Relaxed surfaces of TiN (Fm-3m)

Miller indices refer to the conventional cell with roughly a = 4.2 Å. A slab's termination, or an adsorbate's site, needn't be the most stable one. Unless it was free, the lattice is the bulk crystal's, which may come from another functional.

A (100) slab with O added as an adsorbate (16 N, 1 O and 16 Ti atoms), relaxed in RPBE with the first 16 atoms held:
33
Lattice="6.0443 0 0 0 6.0443 0 0 0 21.111" pbc="T T F"
N 1.511 1.511 6.055
N 4.533 1.511 6.055
N 1.511 4.533 6.055
N 4.533 4.533 6.055
Ti 0 0 6.233
Ti 3.022 0 6.233
Ti 0 3.022 6.233
Ti 3.022 3.022 6.233
N 0 0 8.212
N 3.022 0 8.212
N 0 3.022 8.212
N 3.022 3.022 8.212
Ti 1.511 1.511 8.281
Ti 4.533 1.511 8.281
Ti 1.511 4.533 8.281
Ti 4.533 4.533 8.281
Ti 0.04 0.04 10.343
Ti 2.983 0.04 10.343
Ti 0.04 2.983 10.343
Ti 2.983 2.983 10.343
N 1.511 1.511 10.395
N 4.533 1.511 10.413
N 1.511 4.533 10.413
N 4.533 4.533 10.427
Ti 4.533 1.511 12.393
Ti 1.511 4.533 12.393
Ti 4.533 4.533 12.379
N 3.043 3.043 12.516
N 6.023 3.043 12.516
N 3.043 6.023 12.516
N 6.023 6.023 12.516
Ti 1.511 1.511 13.034
O 1.511 1.511 14.676

A (100) slab (16 N and 16 Ti atoms), relaxed in RPBE with the first 16 atoms held:
32
Lattice="6.0443 0 0 0 6.0443 0 0 0 21.111" pbc="T T F"
N 1.511 1.511 6.055
N 4.533 1.511 6.055
N 1.511 4.533 6.055
N 4.533 4.533 6.055
Ti 0 0 6.233
Ti 3.022 0 6.233
Ti 0 3.022 6.233
Ti 3.022 3.022 6.233
N 0 0 8.212
N 3.022 0 8.212
N 0 3.022 8.212
N 3.022 3.022 8.212
Ti 1.511 1.511 8.281
Ti 4.533 1.511 8.281
Ti 1.511 4.533 8.281
Ti 4.533 4.533 8.281
Ti 0 0 10.34
Ti 3.022 0 10.34
Ti 0 3.022 10.34
Ti 3.022 3.022 10.34
N 1.511 1.511 10.405
N 4.533 1.511 10.405
N 1.511 4.533 10.405
N 4.533 4.533 10.405
Ti 1.511 1.511 12.386
Ti 4.533 1.511 12.386
Ti 1.511 4.533 12.386
Ti 4.533 4.533 12.386
N 0 0 12.561
N 3.022 0 12.561
N 0 3.022 12.561
N 3.022 3.022 12.561
